Relaxed structures: Pnma SrZrO3(010) on Pm-3m BaSnO3(100)

1 cell of SrZrO3(010) on 2 of BaSnO3(100), with [100] along [011]; the film is strained by +0.9% and +0.1% in the plane and −0.2% along its normal. The learned potential PET-MAD placed the film on the substrate, for up to three pairs of terminations. DFT then relaxed up to 6 Å on each side of the interface, with the rest of the substrate held and the rest of the film rigid, and the same atoms of each slab alone.

The interface (10 Ba, 60 O, 10 Sn, 10 Sr and 10 Zr atoms), relaxed in r2SCAN+rVV10:
100
Lattice="4.1233 4.1233 0 -4.1233 4.1233 0 0 0 53.76" pbc="T T F"
O 2.059 2.06 7.326
O 2.059 6.183 7.326
Ba -4.122 4.122 7.45
Ba 0.001 4.122 7.45
O 0 2.06 9.386
O -2.061 4.122 9.386
O 2.062 4.122 9.386
Sn -2.063 6.183 9.365
O 0 6.183 9.386
Sn 2.061 6.183 9.365
O -2.063 2.062 11.435
O 2.061 2.062 11.435
Ba -0.003 4.12 11.464
Ba 4.121 4.12 11.464
Sn -2.062 2.062 13.499
O 0 2.062 13.499
Sn 2.062 2.062 13.499
O -2.062 4.123 13.499
O 2.062 4.123 13.499
O 0 6.185 13.499
Ba 0 0 15.56
O -2.062 2.062 15.56
O 2.062 2.062 15.56
Ba 0 4.123 15.56
Sn -2.062 2.062 17.622
O 0 2.062 17.622
Sn 2.062 2.062 17.622
O -2.062 4.123 17.622
O 2.062 4.123 17.622
O 0 6.185 17.622
Ba 0 0 19.684
O -2.062 2.062 19.684
O 2.062 2.062 19.684
Ba 0 4.123 19.684
Sn -2.053 2.055 21.743
O 0 2.071 21.696
Sn 2.055 2.07 21.743
O 2.071 4.124 21.698
O -2.067 4.124 21.785
O 0.001 6.179 21.786
O -1.97 1.97 23.801
O 1.966 2.15 23.801
Ba -4.116 4.123 23.796
Ba 0 4.131 23.796
O -2.018 4.121 25.721
O -0.001 6.229 25.716
Sn -2.068 2.073 25.857
Sn -2.051 6.178 25.857
O 2.03 4.122 26.046
O -0.001 2.03 26.051
Sr -4.078 4.143 27.811
Sr 0.022 4.171 27.811
O -1.871 5.933 27.857
O 1.802 6.369 27.857
O -0.003 2.423 29.641
O 2.423 4.121 29.642
Zr 2.027 2.06 29.906
Zr 2.059 6.151 29.906
O -2.385 4.121 30.165
O -0.003 5.862 30.168
O -1.692 1.833 31.943
O 1.835 2.434 31.943
Sr -0.153 4.015 31.932
Sr -0.109 8.094 31.929
O -2.365 4.116 33.667
O -0.008 5.88 33.677
Zr 2.054 2.056 33.985
Zr 2.055 6.18 33.984
O -0.006 2.356 34.293
O 2.35 4.119 34.301
Sr 0.093 0.134 36.032
Sr 0.138 4.218 36.032
O -1.85 5.796 36.032
O 1.679 6.414 36.032
O -0.005 2.355 37.77
O 2.353 4.119 37.763
Zr 2.055 2.056 38.078
Zr 2.055 6.18 38.079
O -2.363 4.116 38.397
O -0.007 5.881 38.387
O -1.692 1.82 40.126
O 1.836 2.44 40.126
Sr -0.152 4.017 40.127
Sr -0.108 8.098 40.126
O -2.365 4.116 41.856
O -0.008 5.88 41.865
Zr 2.034 2.049 42.156
Zr 2.046 6.16 42.155
O -0.008 2.361 42.477
O 2.357 4.115 42.487
O -1.833 5.833 44.209
O 1.724 6.425 44.209
Sr 0.026 0.098 44.331
Sr 0.095 4.152 44.328
O -0.015 2.138 45.939
O 2.14 4.106 45.94
Zr -2.099 2.114 46.156
Zr -2.012 6.146 46.156
O -2.213 4.112 46.429
O -0.009 6.03 46.41

The strained slab of Pnma SrZrO3(010) alone (30 O, 10 Sr and 10 Zr atoms), relaxed in r2SCAN+rVV10:
50
Lattice="4.1233 4.1233 0 -4.1233 4.1233 0 0 0 32" pbc="T T F"
O -1.909 5.785 6.721
O 1.661 6.339 6.721
Sr -3.866 4.202 6.883
Sr 0.078 4.381 6.884
O 0.003 2.459 8.461
O 2.458 4.127 8.458
Zr -2.032 2.07 8.713
Zr 2.07 2.092 8.713
O -2.443 4.12 9.013
O -0.004 5.804 9.013
O -1.69 1.839 10.796
O 1.842 2.439 10.796
Sr -0.137 4.016 10.822
Sr -0.11 8.112 10.819
O -2.358 4.124 12.519
O -0.001 5.888 12.528
Zr -2.061 2.064 12.836
Zr 2.062 2.064 12.836
O 0.001 2.364 13.144
O 2.357 4.127 13.152
Sr 0.1 0.142 14.883
Sr 0.145 4.226 14.883
O -1.843 5.804 14.883
O 1.687 6.422 14.883
O 0.002 2.363 16.621
O 2.36 4.127 16.614
Zr -2.061 2.064 16.93
Zr 2.062 2.064 16.93
O -2.356 4.124 17.248
O 0 5.889 17.238
O -1.685 1.828 18.977
O 1.843 2.448 18.977
Sr -0.145 4.025 18.978
Sr -0.101 8.106 18.977
O -2.358 4.124 20.707
O -0.001 5.888 20.717
Zr 2.041 2.057 21.007
Zr 2.053 6.168 21.006
O -0.001 2.369 21.328
O 2.365 4.123 21.338
O -1.826 5.841 23.06
O 1.731 6.433 23.06
Sr 0.033 0.105 23.182
Sr 0.102 4.16 23.18
O -0.007 2.146 24.791
O 2.147 4.114 24.791
Zr -2.092 2.122 25.008
Zr -2.005 6.154 25.007
O -2.206 4.12 25.28
O -0.002 6.038 25.261

The interface (10 Ba, 60 O, 10 Sn, 10 Sr and 10 Zr atoms), relaxed in r2SCAN+rVV10:
100
Lattice="4.1233 4.1233 0 -4.1233 4.1233 0 0 0 53.76" pbc="T T F"
O -0.001 2.059 7.364
Sn 2.06 2.06 7.383
O -2.059 4.122 7.364
O 2.064 4.122 7.364
O -0.001 6.182 7.364
Sn 2.06 6.184 7.383
Ba -0.002 4.12 9.355
O -2.062 6.184 9.409
O 2.062 6.184 9.409
Ba -0.002 8.243 9.355
O 0.001 2.061 11.465
O -2.059 4.122 11.466
O 2.064 4.122 11.466
Sn -2.061 6.183 11.471
O 0.001 6.184 11.465
Sn 2.062 6.183 11.471
Ba 0 0 13.526
O -2.062 2.062 13.526
O 2.062 2.062 13.526
Ba 0 4.123 13.526
Sn -2.062 2.062 15.587
O 0 2.062 15.587
Sn 2.062 2.062 15.587
O -2.062 4.123 15.587
O 2.062 4.123 15.587
O 0 6.185 15.587
Ba 0 0 17.649
O -2.062 2.062 17.649
O 2.062 2.062 17.649
Ba 0 4.123 17.649
Sn -2.062 2.062 19.711
O 0 2.062 19.711
Sn 2.062 2.062 19.711
O -2.062 4.123 19.711
O 2.062 4.123 19.711
O 0 6.185 19.711
O -2.037 2.039 21.769
O 2.039 2.087 21.769
Ba 0.001 4.121 21.764
Ba 4.121 4.124 21.764
Sn -2.068 2.069 23.829
O -2.101 4.125 23.775
O 0.001 6.146 23.776
Sn -2.054 6.178 23.829
O 0.001 2.092 23.878
O 2.092 4.124 23.878
O -2.132 2.156 25.888
Ba 0 4.116 25.855
Ba 4.115 4.124 25.855
O -1.968 6.114 25.888
O 0.014 1.784 27.853
O 1.785 4.137 27.85
Zr -2.018 2.072 28.01
Zr 2.072 2.105 28.01
O -1.794 4.138 28.225
O 0.014 6.452 28.224
O 1.743 2.282 30.049
Sr -3.992 4.237 30.025
Sr 0.114 4.255 30.023
O 2.278 5.863 30.049
O -1.737 4.139 31.781
O 0.016 6.51 31.789
Zr -2.055 2.081 32.094
Zr -2.044 6.191 32.094
O 0.014 1.777 32.39
O 1.778 4.138 32.396
O -2.265 2.463 34.134
Sr -0.086 3.998 34.134
Sr 3.993 4.04 34.135
O -1.67 5.966 34.134
O 0.014 1.78 35.873
O 1.78 4.139 35.864
Zr -2.047 2.079 36.181
Zr 2.077 2.079 36.181
O -1.751 4.142 36.497
O 0.016 6.502 36.489
O 1.701 2.314 38.228
Sr -3.963 4.241 38.228
Sr 0.115 4.28 38.228
O 2.295 5.819 38.228
O -1.749 4.141 39.959
O 0.017 6.502 39.967
Zr -2.046 2.079 40.275
Zr 2.077 2.079 40.275
O 0.015 1.781 40.583
O 1.782 4.139 40.593
O -2.261 2.466 42.306
Sr -0.099 4.001 42.29
Sr 4 4.028 42.289
O -1.664 5.982 42.307
O 0.008 1.694 44.091
O 1.693 4.133 44.09
Zr -2.042 2.102 44.398
Zr -2.022 6.206 44.398
O -1.665 4.138 44.658
O 0.014 6.583 44.657
Sr 0.096 0.272 46.233
Sr 0.271 4.216 46.235
O 1.665 2.229 46.389
O 2.227 5.792 46.389

The strained slab of Pnma SrZrO3(010) alone (30 O, 10 Sr and 10 Zr atoms), relaxed in r2SCAN+rVV10:
50
Lattice="4.1233 4.1233 0 -4.1233 4.1233 0 0 0 32" pbc="T T F"
O 0.016 1.975 6.737
O 1.974 4.14 6.71
Zr -1.99 2.044 7.002
Zr 2.048 2.135 7.002
O -1.984 4.135 7.225
O 0.012 6.265 7.227
Sr -4.008 4.159 8.825
Sr 0.035 4.236 8.82
O 1.75 2.348 8.945
O 2.331 5.858 8.945
O -1.781 4.141 10.658
O 0.017 6.468 10.671
Zr -2.064 2.071 11.004
Zr -2.054 6.185 11.004
O 0.015 1.827 11.319
O 1.827 4.14 11.33
O -2.264 2.465 13.027
Sr -0.085 4 13.027
Sr 3.995 4.043 13.028
O -1.669 5.969 13.027
O 0.015 1.782 14.767
O 1.782 4.142 14.757
Zr -2.046 2.082 15.074
Zr 2.079 2.082 15.074
O -1.75 4.144 15.39
O 0.017 6.504 15.383
O 1.703 2.316 17.121
Sr -3.962 4.244 17.121
Sr 0.116 4.283 17.121
O 2.297 5.822 17.121
O -1.747 4.144 18.852
O 0.018 6.504 18.86
Zr -2.045 2.082 19.168
Zr 2.079 2.082 19.168
O 0.017 1.783 19.476
O 1.784 4.142 19.487
O -2.259 2.468 21.2
Sr -0.098 4.004 21.183
Sr 4.002 4.03 21.182
O -1.663 5.984 21.2
O 0.009 1.696 22.985
O 1.694 4.136 22.984
Zr -2.041 2.105 23.291
Zr -2.02 6.209 23.291
O -1.664 4.14 23.551
O 0.015 6.586 23.55
Sr 0.097 0.275 25.127
Sr 0.272 4.218 25.128
O 1.667 2.232 25.283
O 2.228 5.794 25.283

The interface (10 Ba, 60 O, 10 Sn, 10 Sr and 10 Zr atoms), relaxed in r2SCAN+rVV10:
100
Lattice="4.1233 4.1233 0 -4.1233 4.1233 0 0 0 53.76" pbc="T T F"
O 2.059 2.06 7.204
O 2.059 6.183 7.204
Ba -4.122 4.122 7.328
Ba 0.001 4.122 7.328
Sn -2.063 6.183 9.243
Sn 2.061 6.183 9.243
O 0 2.06 9.264
O -2.061 4.122 9.264
O 2.062 4.122 9.264
O 0 6.183 9.264
O -2.063 2.062 11.313
O 2.061 2.062 11.313
Ba -0.003 4.12 11.342
Ba 4.121 4.12 11.342
Sn -2.062 2.062 13.377
O 0 2.062 13.377
Sn 2.062 2.062 13.377
O -2.062 4.123 13.377
O 2.062 4.123 13.377
O 0 6.185 13.377
Ba 0 0 15.438
O -2.062 2.062 15.438
O 2.062 2.062 15.438
Ba 0 4.123 15.438
Sn -2.062 2.062 17.5
O 0 2.062 17.5
Sn 2.062 2.062 17.5
O -2.062 4.123 17.5
O 2.062 4.123 17.5
O 0 6.185 17.5
Ba 0 0 19.562
O -2.062 2.062 19.562
O 2.062 2.062 19.562
Ba 0 4.123 19.562
Sn -2.061 2.063 21.614
O -0.001 2.068 21.641
Sn 2.062 2.063 21.621
O -2.065 4.124 21.6
O 2.066 4.126 21.6
O 0.002 6.183 21.643
Ba 0.001 0.001 23.702
O -2.059 2.067 23.675
O 2.059 2.068 23.68
Ba 0 4.125 23.699
O -2.054 4.136 25.527
O 2.058 4.126 25.528
Sn -2.061 6.184 25.729
Sn 2.062 6.182 25.704
O 0.009 2.083 25.994
O -0.008 6.232 25.986
O -2.058 2.128 27.78
O 2.068 2.134 27.925
Zr -0.017 2.222 28.196
Zr 0.023 6.33 28.195
O 0.027 4.23 28.464
O 0.025 0.111 28.591
O -0.449 2.256 30.222
Sr -2.054 4.231 30.198
Sr 2.088 4.353 30.162
O 0.327 6.187 30.226
O 2.034 2.493 31.886
O -3.788 4.249 32.064
Zr -0.037 2.148 32.265
Zr -0.047 6.318 32.263
O -0.324 4.246 32.499
O 2.034 5.998 32.584
O 0.341 1.956 34.302
Sr -2.199 4.11 34.302
Sr 1.881 4.152 34.303
O -0.254 6.699 34.303
O -0.332 4.252 36.032
O 2.025 6.015 36.042
Zr -0.035 2.192 36.349
Zr -0.036 6.315 36.35
O 2.027 2.491 36.658
O -3.864 4.254 36.666
O -0.411 2.426 38.397
Sr -1.998 4.393 38.397
Sr 2.171 4.354 38.397
O 0.183 5.932 38.397
O 2.028 2.491 40.135
O -3.861 4.254 40.128
Zr -0.035 2.192 40.444
Zr -0.035 6.315 40.443
O -0.33 4.252 40.762
O 2.026 6.017 40.752
O 0.347 1.971 42.475
Sr -2.211 4.114 42.459
Sr 1.888 4.14 42.458
O -0.249 6.702 42.475
O -0.419 4.246 44.259
O 2.019 5.929 44.26
Zr -0.011 2.195 44.567
Zr -0.031 6.338 44.566
O 2.025 2.573 44.826
O -3.777 4.25 44.826
Sr -1.842 4.329 46.403
Sr 2.107 4.508 46.402
O -0.447 2.342 46.558
O 0.114 5.904 46.558
